Relaxed surfaces of TaSe2 (P63/mmc)

Miller indices refer to the conventional cell with roughly a = 3.5 Å, c = 13.4 Å. A slab's termination, or an adsorbate's site, needn't be the most stable one. Unless it was free, the lattice is the bulk crystal's, which may come from another functional.

A (0001) slab (4 Se and 2 Ta atoms), relaxed in r2SCAN+rVV10:
6
Lattice="3.4506 0 0 -1.7253 2.9883 0 0 0 24.7332" pbc="T T F"
Se 1.725 0.996 7.443
Ta 0 1.992 9.107
Se 1.725 0.996 10.766
Se 0 1.992 13.967
Ta 1.725 0.996 15.626
Se 0 1.992 17.29
